Relaxed surfaces of ScNb3O6 (P6322)

Miller indices refer to the conventional cell with roughly a = 5.0 Å, c = 10.9 Å. A slab's termination, or an adsorbate's site, needn't be the most stable one. Unless it was free, the lattice is the bulk crystal's, which may come from another functional.

A (0001) slab (12 Nb, 24 O and 4 Sc atoms), relaxed in r2SCAN:
40
Lattice="5.0392 0 0 0 8.7282 0 0 0 25.8819" pbc="T T F"
Sc 2.521 7.266 7.707
O 4.234 1.426 8.936
O 4.169 4.358 8.946
O 1.742 5.892 8.866
O 4.114 7.302 8.863
O 1.689 8.617 8.856
O 1.669 2.951 8.952
Nb 2.529 1.48 10.062
Nb 5.027 5.796 10.095
Nb 5.028 0.022 10.212
Nb 5.039 2.911 10.191
Nb 2.527 4.343 10.21
Nb 2.522 7.272 10.356
O 1.704 0.114 11.49
O 4.105 1.454 11.473
O 1.722 2.832 11.473
O 4.241 4.435 11.488
O 1.581 5.785 11.508
O 4.283 7.202 11.517
Sc 2.514 1.458 12.926
Sc 0.006 5.822 12.956
O 3.318 0.071 14.394
O 0.939 1.421 14.374
O 3.276 2.838 14.365
O 0.815 4.478 14.392
O 3.454 5.818 14.409
O 0.798 7.197 14.409
Nb 5.037 2.907 15.526
Nb 2.531 4.386 15.67
Nb 2.52 7.275 15.691
Nb 5.032 8.707 15.672
Nb 2.532 1.432 15.787
Nb 5.03 5.844 15.82
O 3.325 5.791 16.945
O 0.851 7.315 16.93
O 3.39 8.723 16.936
O 0.777 1.528 17.016
O 3.445 2.938 17.019
O 0.831 4.253 17.026
Sc 5.038 2.902 18.175

A (0001) slab (6 Nb, 12 O and 2 Sc atoms), relaxed in r2SCAN with the first 10 atoms held:
20
Lattice="5.0392 0 0 -2.5196 4.3641 0 0 0 24.4355" pbc="T T F"
O 0.765 1.524 10.048
O -1.582 2.94 10.048
O 0.817 4.264 10.048
Sc 0 2.909 11.495
O -0.765 1.524 12.941
O 1.582 2.94 12.941
O -0.817 4.264 12.941
Nb 2.52 1.455 14.12
Nb 0 0 14.24
Nb 0 2.909 14.36
O 3.377 0.04 7.572
O 0.866 1.419 7.572
O 3.316 2.905 7.572
Nb 0 2.909 8.619
Nb 0 0 8.767
Nb 2.52 1.455 8.786
O 1.706 0.106 15.569
O 4.094 1.424 15.569
O 1.759 2.834 15.569
Sc 2.52 1.455 16.903

A (11-24) slab (36 Nb, 72 O and 12 Sc atoms), relaxed in r2SCAN:
120
Lattice="8.7282 0 0 0 14.9056 0 0 0 27.3199" pbc="T T F"
O 3.032 1.904 7.643
O 8.595 1.95 7.637
O 2.878 11.463 8.567
O 2.895 8.585 8.685
O 5.716 8.236 8.802
O 0.096 8.453 8.752
Nb 1.437 2.246 8.881
O 5.783 3.888 8.919
Nb 4.238 2.338 9.008
Nb 7.355 2.332 8.999
Nb 7.234 9.742 9.02
Nb 4.367 9.944 9.108
Nb 1.423 9.965 9.136
Sc 5.779 5.863 9.246
Sc 2.888 13.402 9.151
O 1.523 0.139 9.418
O 4.225 0.169 9.394
O 7.311 0.326 9.39
O 0.072 3.737 9.419
O 2.801 3.74 9.411
O 4.411 6.56 10.539
O 7.18 6.581 10.492
O 8.65 10.244 10.528
O 5.829 10.263 10.545
O 1.413 6.526 10.639
Nb 2.878 8.05 10.748
O 2.896 10.154 10.728
Nb 5.814 0.534 10.759
Sc 1.424 4.349 10.808
Nb 8.718 8.111 10.824
Nb 8.709 0.62 10.875
Nb 5.785 8.181 10.911
Nb 2.888 0.689 10.953
O 1.42 2.167 11.025
Sc 7.237 11.782 10.956
O 4.455 2.115 11.112
O 7.172 2.109 11.125
O 2.914 13.459 11.171
O 5.867 13.386 11.3
O 8.611 13.417 11.274
O 1.499 8.512 12.298
O 4.231 8.47 12.332
O 0.075 4.875 12.44
O 2.817 4.909 12.403
O 7.282 8.408 12.392
O 5.766 4.785 12.498
Nb 7.256 6.293 12.618
Sc 5.813 2.646 12.713
Nb 4.332 6.376 12.696
Nb 1.427 13.741 12.686
Nb 1.43 6.467 12.77
Sc 2.88 10.082 12.797
Nb 4.348 13.827 12.752
Nb 7.252 13.927 12.828
O 5.769 0.527 12.898
O 0.083 0.445 13.023
O 2.818 0.398 13.057
O 4.244 11.725 13.15
O 7.278 11.804 13.07
O 1.497 11.691 13.196
O 5.861 6.833 14.124
O 2.914 6.72 14.249
O 8.608 6.799 14.17
O 4.447 3.174 14.296
O 7.182 3.221 14.263
O 1.405 3.091 14.422
Nb 2.888 4.597 14.491
Sc 7.244 8.442 14.523
Sc 1.449 0.972 14.606
Nb 8.712 4.697 14.568
Nb 5.791 4.783 14.634
Nb 5.794 12.057 14.55
Nb 8.696 12.148 14.624
Nb 2.892 12.231 14.701
O 1.402 13.739 14.822
O 2.918 10.116 14.928
O 4.439 13.649 14.88
O 7.181 13.615 14.917
O 5.863 10.012 15.021
O 8.596 10.054 14.988
O 1.503 5.138 16.02
O 4.247 5.107 16.046
O 7.278 5.065 16.149
O 0.091 1.503 16.208
O 2.808 1.51 16.195
O 5.784 1.451 16.295
Nb 7.252 2.93 16.367
Nb 4.345 2.998 16.445
Sc 2.873 6.742 16.364
Nb 1.421 10.344 16.408
Nb 4.354 10.413 16.496
Sc 5.788 14.175 16.512
Nb 1.45 3.085 16.561
O 7.26 8.37 16.592
Nb 7.243 10.474 16.572
O 5.777 11.998 16.681
O 1.465 8.261 16.775
O 4.286 8.28 16.792
O 2.815 11.943 16.828
O 0.047 11.964 16.781
O 2.947 3.292 17.929
O 8.589 3.449 17.926
O 5.888 3.48 17.902
O 4.436 14.787 17.901
O 7.165 14.784 17.909
Sc 1.415 12.661 18.074
Sc 7.252 5.122 18.169
Nb 0.003 8.58 18.212
Nb 5.787 8.559 18.184
Nb 2.991 1.286 18.321
Nb 8.602 1.28 18.312
Nb 2.87 8.782 18.3
Nb 5.801 1.373 18.438
O 1.419 14.637 18.401
O 1.352 10.288 18.518
O 7.259 9.939 18.635
O 4.46 10.071 18.568
O 7.242 7.061 18.753
O 4.231 1.668 19.683
O 7.396 1.714 19.677

A (10-13) slab (24 Nb, 48 O and 8 Sc atoms), relaxed in r2SCAN with the first 32 atoms held:
80
Lattice="5.0392 0 0 2.5196 17.0883 0 0 0 25.8554" pbc="T T F"
O 3.457 10.145 10.843
Nb 2.52 8.249 10.894
O 6.794 14.263 11.164
O 4.222 1.096 11.266
Nb 2.52 16.236 11.361
Sc 5.039 3.064 11.503
O 0.765 5.055 11.721
Nb 5.039 7.058 11.737
O 5.804 9.06 11.753
Sc 5.039 11.051 11.971
Nb 5.039 14.968 12.113
O 4.222 13.019 12.208
O 4.274 16.941 12.309
O 3.457 3.97 12.631
Nb 2.52 5.866 12.58
O 3.337 7.816 12.796
O 6.621 12.004 13.059
Nb 2.52 13.93 13.139
O 6.621 15.856 13.219
O 0.817 2.956 13.482
O 5.977 6.801 13.648
Nb 5.039 4.905 13.698
O 4.274 10.919 13.969
O 4.222 14.841 14.07
Nb 5.039 12.892 14.166
Sc 5.039 16.809 14.308
O 3.284 1.712 14.526
Nb 2.52 3.714 14.541
O 3.284 5.717 14.557
Sc 2.52 7.707 14.775
Nb 2.52 11.624 14.917
O 1.702 9.675 15.013
O 4.014 2.238 7.334
O 4.259 5.585 7.636
Nb 5.018 3.805 7.829
O 6.036 10.082 7.839
O 5.837 13.493 8.11
Nb 5.063 11.718 8.242
O 1.687 0.601 8.414
Nb 2.404 2.512 8.568
O 1.733 4.474 8.649
Sc 2.766 6.243 8.731
O 3.304 8.436 8.909
Nb 2.625 10.504 9.018
O 3.324 12.423 9.092
Sc 2.284 14.215 9.197
Nb 5.018 1.252 9.304
O 6.743 16.354 9.39
O 4.239 3.274 9.6
O 6.004 7.337 9.815
Nb 5.069 9.235 9.765
O 5.829 11.247 10.046
Nb 2.503 0.186 10.316
O 4.079 15.347 10.262
O 1.559 2.121 10.416
O 3.363 6.287 10.685
O 6.775 13.618 15.114
O 0.963 0.648 15.412
Nb 5.047 2.522 15.4
O 0.829 4.49 15.617
O 4.087 8.653 15.906
Nb 5.027 10.605 15.934
O 4.081 12.507 16.046
O 5.862 16.627 16.216
Nb 2.553 1.534 16.527
O 3.474 3.487 16.508
O 1.691 7.612 16.612
O 6.711 11.468 16.903
Nb 2.368 9.504 17.013
Sc 2.359 13.712 17.045
O 3.419 15.437 17.149
Nb 0.097 0.262 17.257
O 0.799 2.379 17.404
Sc 5.061 4.417 17.474
Nb 5.044 8.027 17.608
Nb 5.152 16.146 18.036
O 5.935 14.388 18.209
O 5.003 6.175 18.254
O 3.844 9.359 18.333
O 3.508 0.803 18.399

A (11-23) slab (30 Nb, 60 O and 10 Sc atoms), relaxed in r2SCAN with the first 40 atoms held:
100
Lattice="8.7282 0 0 4.3641 13.3319 0 0 0 25.4197" pbc="T T F"
Sc 5.819 6.785 10.753
Nb 1.455 2.996 11.204
O 5.788 4.696 11.237
Nb 4.364 3.095 11.272
Nb 7.273 3.193 11.34
O 8.828 4.628 11.335
O 2.84 4.598 11.379
O 5.888 11.111 11.601
O 8.629 11.081 11.644
O 11.668 11.013 11.743
O 7.304 1.127 11.839
Sc 7.273 12.736 11.791
O 4.264 1.059 11.938
O 1.524 1.029 11.981
O 4.464 7.513 12.247
O 7.204 7.542 12.203
Nb 11.638 8.948 12.242
O 10.153 7.445 12.346
Nb 8.728 9.046 12.31
Nb 5.819 9.145 12.378
Sc 10.183 5.356 12.829
Nb 5.819 1.567 13.28
Nb 8.728 1.666 13.348
O 1.424 3.268 13.312
Nb 2.909 1.765 13.416
O 4.464 3.2 13.411
O 7.204 3.17 13.454
O 4.264 9.653 13.72
O 10.252 9.683 13.676
O 7.304 9.585 13.819
Sc 11.638 11.308 13.867
O 7.304 13.031 13.914
O 4.264 12.963 14.013
O 10.252 12.933 14.057
O 2.84 6.114 14.279
O 8.828 6.084 14.322
Nb 7.273 7.519 14.318
O 5.788 6.016 14.421
Nb 4.364 7.618 14.385
Nb 10.183 7.716 14.453
O 2.94 0.085 7.45
Sc 2.88 2.194 7.815
O 1.56 3.706 7.939
O 4.244 3.682 7.92
O 7.34 3.918 7.899
O 7.281 10.619 8.014
O 4.473 10.504 8.11
O 10.111 10.317 8.19
Nb 11.649 11.83 8.164
Nb 8.726 12.032 8.207
Nb 5.8 12.071 8.239
Sc 10.17 8.096 8.958
Nb 5.852 4.428 9.093
Nb 8.691 4.531 9.15
O 10.173 6.125 9.062
Nb 2.929 4.601 9.233
O 4.471 5.964 9.315
O 7.207 5.958 9.405
O 10.216 12.607 9.535
O 4.314 12.573 9.585
Sc 7.28 0.85 9.768
O 2.937 2.518 9.826
O 7.282 12.493 9.771
O 5.888 2.476 9.908
O 8.635 2.503 9.87
O 11.57 8.958 10.104
Nb 7.266 10.416 10.138
O 8.808 8.938 10.155
Nb 4.379 10.503 10.218
O 5.797 8.909 10.258
Nb 10.176 10.597 10.288
Sc 5.802 3.942 14.927
Nb 1.459 0.161 15.38
Nb 4.369 0.247 15.436
O 5.784 1.829 15.373
Nb 7.271 0.351 15.499
O 2.846 1.799 15.517
O 8.824 1.829 15.468
O 2.951 8.105 15.799
O 5.899 8.226 15.769
O 8.606 8.2 15.788
Sc 7.245 9.932 15.814
O 11.642 11.626 16.06
O 4.436 4.712 16.238
O 7.185 4.706 16.247
O 5.883 11.457 16.26
O 8.642 11.453 16.282
Nb 3.009 6.174 16.45
Nb 8.61 6.157 16.457
Nb 5.812 6.251 16.57
Sc 1.458 2.686 16.688
O 10.171 4.678 16.779
O 4.41 0.428 17.511
O 1.432 0.619 17.478
Nb 4.373 12.306 17.481
Nb 10.179 12.27 17.463
O 7.275 0.38 17.574
Nb 7.271 12.384 17.588
O 4.231 6.73 17.759
O 7.41 6.756 17.758
